Relaxed structures from a DFT study of Si substituting for Ni at the Σ5 (210)[001] symmetric tilt grain boundary in fluorite NiSi2

They can include metastable forms and reference structures, such as a clean host or a free molecule. Learned potentials proposed many of the starting structures, and made any amorphous part.

A periodic cell (Ni83Si169), relaxed in r2SCAN with the first 42 atoms held:
252
Lattice="10.7722 0 0 5.3861 12.0437 0 0 0 25.7388" pbc="T T T"
Si 12.147 4.046 0.102
Si 4.014 4.057 0.12
Ni 2.696 5.966 0.09
Si 9.455 10.068 0.102
Si 12.093 10.079 0.12
Ni 10.775 11.988 0.09
Si 9.263 4.115 0.163
Si 6.57 10.136 0.163
Si 6.797 3.93 0.279
Si 14.876 9.952 0.279
Ni 10.621 0.058 0.409
Ni 7.928 6.08 0.409
Si 1.195 1.73 1.262
Si 4.316 1.717 1.298
Si 9.155 1.817 1.287
Si 12.395 7.739 1.298
Si 6.462 7.84 1.287
Si 9.274 7.751 1.262
Ni 6.696 1.787 1.36
Ni 4.003 7.809 1.36
Ni 10.716 3.628 1.915
Ni 8.023 9.65 1.915
Ni 5.268 3.761 1.99
Ni 13.347 9.783 1.99
Si 3.988 5.501 23.761
Si 6.817 5.533 23.784
Si 9.336 5.643 23.813
Si 12.13 5.596 23.805
Si 12.068 11.523 23.761
Si 9.437 11.618 23.805
Si 14.896 11.555 23.784
Si 6.643 11.665 23.813
Ni 5.478 3.757 24.126
Ni 10.667 3.772 24.136
Ni 7.974 9.794 24.136
Ni 13.557 9.779 24.126
Si 9.615 1.795 24.716
Si 6.922 7.817 24.716
Si 6.573 1.77 24.83
Si 3.88 7.792 24.83
Si 2.765 2.062 25.245
Si 10.844 8.084 25.245
Si 12.136 5.444 2.303
Si 3.981 5.639 2.288
Si 9.443 11.466 2.304
Si 12.061 11.662 2.288
Si 6.718 5.473 2.421
Si 9.369 5.471 2.356
Si 6.676 11.494 2.356
Si 14.797 11.495 2.42
Ni 2.697 1.208 3.012
Ni 10.776 7.23 3.009
Ni 8.149 1.216 3.219
Ni 5.455 7.238 3.218
Si 6.712 2.991 3.594
Si 12.108 3.006 3.645
Si 9.416 9.029 3.644
Si 14.791 9.013 3.595
Si 4.005 3.028 3.687
Si 9.447 3.015 3.732
Si 6.754 9.038 3.731
Si 12.083 9.049 3.688
Ni 2.65 4.865 4.14
Ni 10.731 10.887 4.139
Ni 8.097 4.838 4.194
Ni 5.404 10.861 4.194
Si 1.379 0.585 4.83
Si 4.019 0.606 4.827
Si 9.457 6.607 4.829
Si 12.096 6.627 4.825
Si 6.723 0.577 4.87
Si 9.456 0.574 4.901
Si 4.028 6.6 4.867
Si 6.763 6.596 4.898
Ni 5.374 2.38 5.479
Ni 10.827 2.377 5.5
Ni 8.134 8.4 5.494
Ni 13.448 8.401 5.482
Si 4.018 4.212 5.978
Si 6.738 4.182 5.99
Si 9.443 4.196 6.004
Si 12.14 4.221 5.992
Si 6.752 10.219 6.001
Si 9.449 10.242 5.992
Si 12.098 10.237 5.98
Si 14.812 10.206 5.987
Ni 10.784 5.99 6.633
Ni 8.095 12.01 6.636
Ni 5.376 5.959 6.664
Ni 13.456 11.983 6.669
Si 9.434 1.728 7.246
Si 6.739 7.752 7.234
Si 1.367 1.743 7.26
Si 4.057 1.763 7.28
Si 6.727 1.751 7.273
Si 4.033 7.769 7.271
Si 9.448 7.777 7.26
Si 12.128 7.789 7.283
Ni 5.402 9.585 7.746
Ni 2.701 3.59 7.762
Ni 8.1 3.566 7.758
Ni 10.78 9.621 7.764
Si 9.44 5.363 8.42
Si 12.121 5.375 8.42
Si 6.749 11.37 8.414
Si 9.43 11.398 8.433
Si 4.061 5.344 8.485
Si 6.724 5.322 8.456
Si 14.797 11.335 8.464
Si 12.143 11.368 8.494
Ni 10.77 1.078 9.034
Ni 8.075 7.123 9.02
Ni 5.398 1.12 9.082
Ni 13.47 7.139 9.079
Si 1.321 2.945 9.522
Si 9.452 2.915 9.537
Si 6.745 8.942 9.531
Si 9.408 8.988 9.545
Si 6.778 2.931 9.642
Si 4.034 2.97 9.626
Si 4.064 8.962 9.622
Si 12.099 8.997 9.63
Ni 10.776 4.753 10.226
Ni 8.079 10.773 10.233
Ni 5.413 4.712 10.255
Ni 13.486 10.733 10.266
Si 6.724 0.436 10.936
Si 1.269 0.472 10.898
Si 4.077 0.528 10.885
Si 4.01 6.44 10.945
Si 6.806 6.411 10.93
Si 9.319 6.506 10.903
Si 12.162 6.554 10.885
Si 9.513 0.36 10.967
Ni 2.592 2.288 11.263
Ni 8.209 2.259 11.286
Ni 5.462 8.261 11.25
Ni 10.662 8.276 11.253
Si 12.305 4.262 11.845
Si 6.538 10.211 11.825
Si 9.263 4.238 11.858
Si 9.565 10.277 11.955
Si 5.412 3.925 12.324
Si 13.375 9.964 12.368
Ni 5.343 0.074 12.947
Si 4.061 1.99 12.989
Si 6.709 1.954 12.973
Si 4.012 8.002 12.979
Si 6.848 7.955 13.026
Si 12.127 7.982 12.989
Si 1.239 1.949 13.066
Si 9.613 1.915 13.051
Si 9.351 8.136 13.148
Ni 13.467 6.067 13.192
Ni 5.543 11.891 13.193
Ni 8.165 6.04 13.302
Si 6.856 4.31 14.149
Si 7.024 10.21 14.14
Si 14.94 10.303 14.132
Si 11.828 10.362 14.148
Si 9.424 4.246 14.194
Si 3.959 4.317 14.15
Si 12.179 4.266 14.183
Ni 9.439 10.278 14.22
Ni 2.706 2.416 14.815
Ni 8.11 2.39 14.794
Ni 5.434 8.439 14.802
Ni 10.871 8.338 14.863
Si 4.067 0.44 15.125
Si 9.481 0.545 15.214
Si 1.33 0.566 15.244
Si 6.691 0.585 15.185
Si 4.055 6.624 15.219
Si 6.766 6.605 15.246
Si 12.188 6.577 15.245
Si 9.45 6.598 15.273
Ni 5.398 4.813 15.908
Ni 10.803 4.778 15.922
Ni 13.449 10.854 15.883
Ni 7.996 10.89 16.074
Si 6.737 3.012 16.538
Si 9.43 9.106 16.471
Si 14.815 9.059 16.525
Si 1.359 2.981 16.591
Si 4.047 3.012 16.557
Si 9.423 3.007 16.586
Si 12.151 9.044 16.572
Si 6.729 9.05 16.598
Ni 5.382 1.177 16.998
Ni 8.089 7.212 17.049
Ni 13.512 7.192 17.041
Ni 10.747 1.174 17.07
Si 4.062 5.418 17.718
Si 6.721 5.449 17.713
Si 9.44 5.444 17.707
Si 12.137 5.436 17.724
Si 12.118 11.462 17.697
Si 14.774 11.455 17.709
Si 6.698 11.47 17.785
Si 9.422 11.477 17.751
Ni 8.064 3.661 18.349
Ni 2.701 3.641 18.378
Ni 5.341 9.659 18.37
Ni 10.779 9.676 18.356
Si 1.337 1.82 18.9
Si 4.053 1.807 18.869
Si 6.712 1.818 18.852
Si 9.407 1.822 18.884
Si 4.024 7.829 18.888
Si 6.725 7.841 18.872
Si 12.134 7.846 18.866
Si 9.423 7.868 18.865
Ni 8.053 0.039 19.502
Ni 5.377 6.053 19.509
Ni 10.782 6.073 19.499
Ni 2.696 0.059 19.555
Si 6.728 4.272 20.13
Si 9.422 4.294 20.12
Si 6.721 10.311 20.124
Si 14.784 10.293 20.134
Si 4.027 4.258 20.171
Si 12.119 4.272 20.164
Si 9.426 10.294 20.153
Si 12.099 10.283 20.163
Ni 5.391 2.428 20.633
Ni 10.748 2.451 20.636
Ni 8.057 8.474 20.627
Ni 13.453 8.451 20.647
Si 6.729 0.645 21.312
Si 9.397 0.663 21.299
Si 4.037 6.669 21.309
Si 6.713 6.684 21.303
Si 9.433 6.718 21.318
Si 1.348 0.697 21.351
Si 4.016 0.683 21.371
Si 12.088 6.697 21.354
Ni 8.078 4.928 21.903
Ni 5.374 10.947 21.9
Ni 2.679 4.908 21.954
Ni 10.756 10.928 21.952
Si 6.75 3.06 22.427
Si 9.395 3.099 22.414
Si 6.703 9.119 22.411
Si 14.824 9.079 22.43
Si 4.047 3.053 22.507
Si 12.083 3.088 22.515
Si 9.387 9.11 22.509
Si 12.12 9.075 22.511
Ni 2.66 1.312 23.137
Ni 8.07 1.268 23.114
Ni 5.377 7.29 23.112
Ni 10.735 7.329 23.125

A periodic cell (Ni83Si169), relaxed in r2SCAN with the first 42 atoms held:
252
Lattice="10.7722 0 0 5.3861 12.0437 0 0 0 25.7388" pbc="T T T"
Si 12.147 4.046 0.102
Si 4.014 4.057 0.12
Ni 2.696 5.966 0.09
Si 9.455 10.068 0.102
Si 12.093 10.079 0.12
Ni 10.775 11.988 0.09
Si 9.263 4.115 0.163
Si 6.57 10.136 0.163
Si 6.797 3.93 0.279
Si 14.876 9.952 0.279
Ni 10.621 0.058 0.409
Ni 7.928 6.08 0.409
Si 1.195 1.73 1.262
Si 4.316 1.717 1.298
Si 9.155 1.817 1.287
Si 12.395 7.739 1.298
Si 6.462 7.84 1.287
Si 9.274 7.751 1.262
Ni 6.696 1.787 1.36
Ni 4.003 7.809 1.36
Ni 10.716 3.628 1.915
Ni 8.023 9.65 1.915
Ni 5.268 3.761 1.99
Ni 13.347 9.783 1.99
Si 3.988 5.501 23.761
Si 6.817 5.533 23.784
Si 9.336 5.643 23.813
Si 12.13 5.596 23.805
Si 12.068 11.523 23.761
Si 9.437 11.618 23.805
Si 14.896 11.555 23.784
Si 6.643 11.665 23.813
Ni 5.478 3.757 24.126
Ni 10.667 3.772 24.136
Ni 7.974 9.794 24.136
Ni 13.557 9.779 24.126
Si 9.615 1.795 24.716
Si 6.922 7.817 24.716
Si 6.573 1.77 24.83
Si 3.88 7.792 24.83
Si 2.765 2.062 25.245
Si 10.844 8.084 25.245
Si 12.132 5.444 2.3
Si 3.979 5.638 2.286
Si 9.44 11.466 2.304
Si 12.057 11.659 2.287
Si 6.714 5.473 2.416
Si 9.365 5.469 2.354
Si 6.671 11.49 2.356
Si 14.796 11.492 2.421
Ni 2.689 1.204 3.009
Ni 10.771 7.229 3.007
Ni 8.144 1.211 3.219
Ni 5.453 7.237 3.217
Si 6.704 2.984 3.593
Si 12.103 3.002 3.643
Si 9.41 9.026 3.645
Si 14.787 9.011 3.592
Si 3.995 3.023 3.68
Si 9.442 3.012 3.727
Si 6.751 9.036 3.731
Si 12.078 9.049 3.681
Ni 2.644 4.863 4.134
Ni 10.726 10.883 4.14
Ni 8.089 4.834 4.188
Ni 5.4 10.855 4.2
Si 1.373 0.579 4.831
Si 4.005 0.593 4.824
Si 9.445 6.604 4.821
Si 12.088 6.623 4.821
Si 6.716 0.572 4.87
Si 9.448 0.566 4.9
Si 4.02 6.597 4.862
Si 6.756 6.591 4.898
Ni 5.351 2.366 5.469
Ni 10.818 2.37 5.494
Ni 8.127 8.395 5.497
Ni 13.441 8.4 5.466
Si 4.008 4.205 5.968
Si 6.712 4.172 5.971
Si 9.427 4.186 5.995
Si 12.131 4.213 5.982
Si 6.742 10.21 6.011
Si 9.441 10.238 5.994
Si 12.089 10.229 5.98
Si 14.804 10.197 5.992
Ni 10.768 5.981 6.622
Ni 8.084 12 6.638
Ni 5.363 5.953 6.661
Ni 13.448 11.973 6.67
Si 9.422 1.72 7.236
Si 6.722 7.748 7.236
Si 1.357 1.735 7.257
Si 6.699 1.727 7.264
Si 4.048 1.751 7.283
Si 4.021 7.768 7.255
Si 9.435 7.768 7.263
Si 12.112 7.786 7.26
Ni 8.056 3.541 7.723
Ni 2.694 3.582 7.752
Ni 5.391 9.579 7.763
Ni 10.771 9.613 7.767
Si 6.707 5.302 8.45
Si 9.38 5.346 8.372
Si 12.104 5.356 8.4
Si 6.737 11.372 8.427
Si 9.41 11.386 8.442
Si 4.051 5.326 8.479
Si 14.789 11.33 8.466
Si 12.142 11.354 8.502
Ni 10.76 1.084 9.03
Ni 8.047 7.11 9.018
Ni 13.453 7.131 9.041
Ni 5.388 1.097 9.084
Si 9.396 2.89 9.505
Si 12.087 2.95 9.518
Si 9.369 8.989 9.533
Si 6.758 2.912 9.634
Si 4.019 2.953 9.626
Si 4.056 8.945 9.637
Si 6.727 8.931 9.553
Si 12.088 8.992 9.639
Ni 10.683 4.723 10.148
Ni 8.059 10.769 10.245
Ni 5.412 4.692 10.258
Ni 13.495 10.718 10.275
Si 12.019 6.546 10.745
Si 4.039 6.462 10.837
Si 6.708 0.407 10.949
Si 1.235 0.458 10.926
Si 4.073 0.514 10.897
Si 6.794 6.393 10.934
Si 9.302 6.502 10.904
Si 9.504 0.364 10.954
Ni 2.571 2.246 11.236
Ni 10.614 8.3 11.238
Ni 8.178 2.23 11.274
Ni 5.456 8.241 11.291
Si 9.211 4.213 11.833
Si 12.005 4.105 11.876
Si 6.526 10.214 11.854
Si 9.564 10.281 11.969
Si 5.318 3.958 12.382
Si 13.411 9.943 12.377
Si 13.356 5.898 12.775
Si 12.119 7.98 12.948
Ni 5.367 0.08 12.968
Si 9.605 1.918 13.032
Si 4.049 1.984 12.981
Si 6.706 1.981 12.978
Si 6.904 7.923 13.039
Si 1.285 2.047 13.143
Si 4.041 8.001 13.067
Si 9.358 8.116 13.159
Ni 5.553 11.971 13.249
Ni 8.251 5.946 13.263
Si 9.728 4.212 14.137
Si 6.908 4.289 14.134
Si 7.08 10.228 14.144
Si 14.991 10.309 14.146
Si 3.846 4.317 14.247
Ni 12.254 4.393 14.156
Ni 9.485 10.257 14.236
Si 11.858 10.348 14.157
Ni 2.789 2.32 14.849
Ni 8.151 2.391 14.784
Ni 5.537 8.466 14.834
Ni 10.922 8.284 14.854
Si 4.111 0.42 15.143
Si 9.495 0.545 15.221
Si 6.726 0.579 15.173
Si 6.824 6.582 15.237
Si 1.37 0.56 15.282
Si 12.181 6.453 15.308
Si 9.468 6.565 15.28
Si 4.099 6.661 15.283
Ni 5.428 4.824 15.911
Ni 13.476 10.837 15.885
Ni 10.74 4.785 16.067
Ni 8.047 10.876 16.094
Si 1.38 3.023 16.501
Si 6.774 3.02 16.525
Si 4.084 9.052 16.53
Si 9.47 9.077 16.462
Si 4.086 3.005 16.567
Si 9.424 3.003 16.599
Si 12.174 9.024 16.569
Si 6.776 9.063 16.636
Ni 5.439 1.175 17.005
Ni 10.766 1.174 17.065
Ni 8.106 7.211 17.067
Ni 13.537 7.208 17.089
Si 4.082 5.421 17.719
Si 6.743 5.445 17.724
Si 12.15 11.447 17.694
Si 14.793 11.457 17.708
Si 9.423 5.442 17.764
Si 12.154 5.446 17.751
Si 6.722 11.474 17.779
Si 9.46 11.484 17.755
Ni 2.723 3.641 18.364
Ni 8.054 3.646 18.376
Ni 5.356 9.67 18.383
Ni 10.799 9.672 18.354
Si 1.351 1.838 18.869
Si 4.075 1.809 18.86
Si 6.725 1.808 18.868
Si 9.421 1.818 18.876
Si 4.047 7.84 18.914
Si 6.736 7.843 18.878
Si 12.148 7.848 18.886
Si 9.443 7.865 18.872
Ni 8.07 0.032 19.506
Ni 2.711 0.068 19.547
Ni 5.393 6.052 19.516
Ni 10.797 6.08 19.533
Si 6.726 4.266 20.141
Si 9.431 4.295 20.125
Si 6.739 10.32 20.128
Si 9.437 10.296 20.145
Si 14.795 10.291 20.142
Si 4.037 4.256 20.17
Si 12.134 4.268 20.154
Si 12.112 10.279 20.166
Ni 5.39 2.423 20.642
Ni 10.759 2.452 20.628
Ni 8.068 8.477 20.63
Ni 13.464 8.454 20.666
Si 6.736 0.643 21.309
Si 1.358 0.702 21.339
Si 9.408 0.665 21.298
Si 4.044 6.667 21.312
Si 6.724 6.686 21.307
Si 9.439 6.721 21.331
Si 4.018 0.682 21.374
Si 12.098 6.702 21.372
Ni 8.084 4.927 21.906
Ni 10.761 10.927 21.949
Ni 5.386 10.952 21.903
Ni 2.684 4.905 21.952
Si 6.752 3.06 22.429
Si 9.403 3.096 22.41
Si 6.709 9.12 22.41
Si 14.833 9.086 22.438
Si 4.048 3.05 22.51
Si 12.086 3.089 22.513
Si 9.392 9.111 22.512
Si 12.123 9.076 22.517
Ni 2.659 1.311 23.138
Ni 8.073 1.268 23.111
Ni 5.38 7.29 23.112
Ni 10.737 7.331 23.134

A periodic cell (Ni83Si169), relaxed in r2SCAN with the first 42 atoms held:
252
Lattice="10.7722 0 0 5.3861 12.0437 0 0 0 25.7388" pbc="T T T"
Si 12.147 4.046 0.102
Si 4.014 4.057 0.12
Ni 2.696 5.966 0.09
Si 9.455 10.068 0.102
Si 12.093 10.079 0.12
Ni 10.775 11.988 0.09
Si 9.263 4.115 0.163
Si 6.57 10.136 0.163
Si 6.797 3.93 0.279
Si 14.876 9.952 0.279
Ni 10.621 0.058 0.409
Ni 7.928 6.08 0.409
Si 1.195 1.73 1.262
Si 4.316 1.717 1.298
Si 9.155 1.817 1.287
Si 12.395 7.739 1.298
Si 6.462 7.84 1.287
Si 9.274 7.751 1.262
Ni 6.696 1.787 1.36
Ni 4.003 7.809 1.36
Ni 10.716 3.628 1.915
Ni 8.023 9.65 1.915
Ni 5.268 3.761 1.99
Ni 13.347 9.783 1.99
Si 3.988 5.501 23.761
Si 6.817 5.533 23.784
Si 9.336 5.643 23.813
Si 12.13 5.596 23.805
Si 12.068 11.523 23.761
Si 9.437 11.618 23.805
Si 14.896 11.555 23.784
Si 6.643 11.665 23.813
Ni 5.478 3.757 24.126
Ni 10.667 3.772 24.136
Ni 7.974 9.794 24.136
Ni 13.557 9.779 24.126
Si 9.615 1.795 24.716
Si 6.922 7.817 24.716
Si 6.573 1.77 24.83
Si 3.88 7.792 24.83
Si 2.765 2.062 25.245
Si 10.844 8.084 25.245
Si 12.137 5.444 2.3
Si 3.984 5.641 2.286
Si 9.445 11.464 2.306
Si 12.063 11.664 2.289
Si 6.718 5.472 2.42
Si 9.37 5.472 2.356
Si 6.679 11.493 2.355
Si 14.796 11.498 2.418
Ni 2.701 1.207 3.011
Ni 10.779 7.232 3.012
Ni 8.15 1.221 3.218
Ni 5.457 7.239 3.217
Si 6.713 2.995 3.594
Si 12.114 3.006 3.641
Si 9.419 9.035 3.637
Si 14.794 9.015 3.595
Si 4.009 3.026 3.686
Si 9.453 3.017 3.733
Si 6.751 9.044 3.724
Si 12.088 9.052 3.691
Ni 2.655 4.863 4.129
Ni 10.735 10.889 4.146
Ni 8.097 4.839 4.193
Ni 5.402 10.866 4.188
Si 1.382 0.585 4.829
Si 4.021 0.609 4.831
Si 9.456 6.61 4.825
Si 12.108 6.625 4.82
Si 6.726 0.584 4.868
Si 9.465 0.584 4.896
Si 4.029 6.595 4.863
Si 6.768 6.599 4.895
Ni 5.377 2.385 5.479
Ni 10.843 2.382 5.498
Ni 8.132 8.411 5.477
Ni 13.46 8.4 5.485
Si 4.024 4.216 5.97
Si 6.744 4.188 5.999
Si 9.45 4.197 5.995
Si 12.158 4.223 5.992
Si 6.749 10.227 5.999
Si 9.452 10.244 5.997
Si 12.113 10.243 5.98
Si 14.817 10.216 5.984
Ni 10.793 5.987 6.619
Ni 8.093 12.012 6.637
Ni 5.376 5.956 6.652
Ni 13.465 11.996 6.66
Si 9.448 1.741 7.243
Si 6.727 7.756 7.218
Si 9.477 7.793 7.215
Si 1.385 1.765 7.269
Si 4.056 1.774 7.278
Si 6.734 1.76 7.266
Si 4.044 7.758 7.268
Si 12.134 7.782 7.281
Ni 2.727 3.61 7.769
Ni 8.116 3.563 7.751
Ni 5.4 9.607 7.756
Ni 10.8 9.631 7.767
Si 9.466 5.345 8.405
Si 12.127 5.368 8.417
Si 6.766 11.39 8.436
Si 9.444 11.418 8.426
Si 6.741 5.339 8.462
Si 4.103 5.354 8.508
Si 12.135 11.404 8.481
Si 14.796 11.382 8.46
Ni 8.113 7.124 8.929
Ni 10.786 1.107 9.031
Ni 5.39 1.148 9.066
Ni 13.466 7.127 9.084
Si 6.876 8.969 9.469
Si 9.436 8.98 9.542
Si 14.706 9.04 9.522
Si 6.774 2.942 9.617
Si 9.456 2.93 9.561
Si 1.356 2.968 9.553
Si 4.059 3.007 9.646
Si 12.107 9.012 9.634
Ni 10.81 4.735 10.241
Ni 8.143 10.797 10.243
Ni 5.479 4.742 10.312
Ni 13.448 10.794 10.271
Si 9.453 6.551 10.686
Si 9.507 0.411 10.936
Si 1.273 0.52 10.897
Si 4.113 0.531 10.904
Si 6.687 0.457 10.944
Si 12.16 6.533 10.897
Si 3.965 6.352 10.961
Si 5.396 8.466 11.225
Ni 8.159 2.248 11.274
Ni 2.625 2.273 11.255
Si 7.23 5.862 11.339
Ni 10.701 8.292 11.267
Si 9.094 4.337 11.799
Si 6.657 10.368 11.912
Si 12.331 4.255 11.95
Si 9.62 10.274 11.976
Si 5.29 3.921 12.4
Si 13.357 9.989 12.383
Si 6.999 7.749 12.946
Ni 5.381 0.066 13.011
Si 4.05 1.945 13.009
Si 9.544 1.932 13.041
Si 6.704 1.968 12.997
Ni 13.466 6.062 13.004
Si 3.908 7.995 13.017
Si 12.115 7.967 13.021
Si 1.309 2.106 13.153
Si 9.37 8.098 13.166
Ni 0.134 0.042 13.331
Ni 8.238 5.849 13.609
Si 9.759 4.148 14.133
Si 14.969 10.33 14.126
Si 6.824 4.221 14.226
Ni 12.141 4.215 14.215
Si 3.763 4.295 14.198
Si 6.979 10.221 14.193
Ni 9.447 10.237 14.237
Si 11.825 10.317 14.187
Ni 5.473 8.399 14.705
Ni 8.121 2.367 14.818
Ni 2.813 2.261 14.881
Ni 10.893 8.274 14.891
Si 4.089 0.369 15.173
Si 9.474 0.548 15.244
Si 6.713 0.555 15.195
Si 12.172 6.382 15.181
Si 4.042 6.593 15.204
Si 1.365 0.547 15.314
Si 6.781 6.566 15.298
Si 9.475 6.564 15.4
Ni 5.354 4.807 15.934
Ni 13.464 10.819 15.892
Ni 10.731 4.772 16.119
Ni 8.01 10.82 16.109
Si 1.372 3.003 16.498
Si 6.731 3.005 16.542
Si 4.059 9.016 16.478
Si 9.441 9.04 16.485
Si 4.061 2.981 16.594
Si 9.406 2.995 16.612
Si 6.715 9.001 16.581
Si 12.159 9.01 16.579
Ni 5.42 1.144 17.023
Ni 13.513 7.168 17.019
Ni 10.752 1.166 17.083
Ni 8.054 7.207 17.128
Si 4.042 5.401 17.738
Si 6.7 5.428 17.729
Si 12.137 11.425 17.705
Si 14.777 11.444 17.709
Si 9.393 5.431 17.779
Si 12.143 5.43 17.765
Si 6.698 11.455 17.784
Si 9.433 11.455 17.76
Ni 5.326 9.641 18.343
Ni 2.702 3.62 18.386
Ni 8.02 3.633 18.38
Ni 10.784 9.655 18.366
Si 1.333 1.822 18.883
Si 4.057 1.789 18.873
Si 6.706 1.788 18.881
Si 9.401 1.811 18.886
Si 4.015 7.811 18.874
Si 6.703 7.84 18.905
Si 12.138 7.821 18.86
Si 9.421 7.86 18.897
Ni 8.06 0.02 19.513
Ni 5.365 6.042 19.526
Ni 10.777 6.074 19.541
Ni 2.694 0.048 19.552
Si 9.413 4.283 20.125
Si 6.716 10.296 20.11
Si 14.784 10.277 20.126
Si 4.023 4.243 20.177
Si 6.704 4.258 20.15
Si 12.114 4.263 20.16
Si 9.425 10.284 20.157
Si 12.101 10.27 20.169
Ni 10.741 2.446 20.636
Ni 13.453 8.437 20.644
Ni 8.052 8.474 20.648
Ni 5.376 2.41 20.652
Si 6.73 0.635 21.315
Si 1.346 0.696 21.341
Si 9.398 0.656 21.301
Si 4.03 6.662 21.318
Si 6.71 6.681 21.307
Si 9.428 6.72 21.338
Si 4.005 0.67 21.376
Si 12.087 6.694 21.372
Ni 8.075 4.925 21.905
Ni 5.376 10.941 21.89
Ni 2.675 4.899 21.956
Ni 10.757 10.922 21.954
Si 6.746 3.054 22.431
Si 9.394 3.095 22.415
Si 6.699 9.12 22.418
Si 14.822 9.077 22.427
Si 4.041 3.046 22.516
Si 12.077 3.083 22.512
Si 9.386 9.108 22.517
Si 12.122 9.071 22.512
Ni 2.652 1.309 23.138
Ni 8.07 1.267 23.113
Ni 5.375 7.289 23.114
Ni 10.734 7.331 23.136
